Relaxed crystal structures

V3Ni12Al (P-6m2), relaxed in r2SCAN:
{"group": "P-6m2", "cell": {"a": 4.97, "c": 8.142}, "sites": [["V", "1a", 0, 0, 0], ["V", "2h", "1/3", "2/3", 0.2509], ["Ni", "3j", 0.5017, 0.4983, 0], ["Ni", "3k", 0.165, 0.835, 0.5], ["Ni", "6n", 0.8351, 0.1649, 0.2473], ["Al", "1f", "2/3", "1/3", 0.5]]}

MnAu12Zn3 (P-6m2), relaxed in r2SCAN:
{"group": "P-6m2", "cell": {"a": 5.74, "c": 9.381}, "sites": [["Mn", "1a", 0, 0, 0], ["Au", "3j", 0.5024, 0.4976, 0], ["Au", "3k", 0.8305, 0.1695, 0.5], ["Au", "6n", 0.1668, 0.8332, 0.2508], ["Zn", "1d", "1/3", "2/3", 0.5], ["Zn", "2i", "2/3", "1/3", 0.2488]]}

Ti3Ni12Ga (P-6m2), relaxed in r2SCAN:
{"group": "P-6m2", "cell": {"a": 5.041, "c": 8.211}, "sites": [["Ti", "1a", 0, 0, 0], ["Ti", "2h", "1/3", "2/3", 0.2463], ["Ni", "3j", 0.5063, 0.4937, 0], ["Ni", "3k", 0.1616, 0.8384, 0.5], ["Ni", "6n", 0.8335, 0.1665, 0.2504], ["Ga", "1f", "2/3", "1/3", 0.5]]}

Ti3FePd12 (P-6m2), relaxed in r2SCAN:
{"group": "P-6m2", "cell": {"a": 5.507, "c": 8.944}, "sites": [["Ti", "1a", 0, 0, 0], ["Ti", "2h", "1/3", "2/3", 0.2507], ["Fe", "1f", "2/3", "1/3", 0.5], ["Pd", "3j", 0.4996, 0.5004, 0], ["Pd", "3k", 0.1671, 0.8329, 0.5], ["Pd", "6n", 0.8337, 0.1663, 0.2496]]}

Ti3FeNi12 (P-6m2), relaxed in r2SCAN:
{"group": "P-6m2", "cell": {"a": 5.033, "c": 8.214}, "sites": [["Ti", "1a", 0, 0, 0], ["Ti", "2h", "1/3", "2/3", 0.2478], ["Fe", "1f", "2/3", "1/3", 0.5], ["Ni", "3j", 0.506, 0.494, 0], ["Ni", "3k", 0.1613, 0.8387, 0.5], ["Ni", "6n", 0.8327, 0.1673, 0.2515]]}

VNi6Al (P63/mmc), relaxed in r2SCAN:
{"group": "P6_3/mmc", "cell": {"a": 4.978, "c": 8.085}, "sites": [["V", "2a", 0, 0, 0], ["Al", "2c", "1/3", "2/3", 0.25], ["Ni", "6g", 0.5, 0, 0], ["Ni", "6h", 0.8311, 0.6622, 0.25]]}
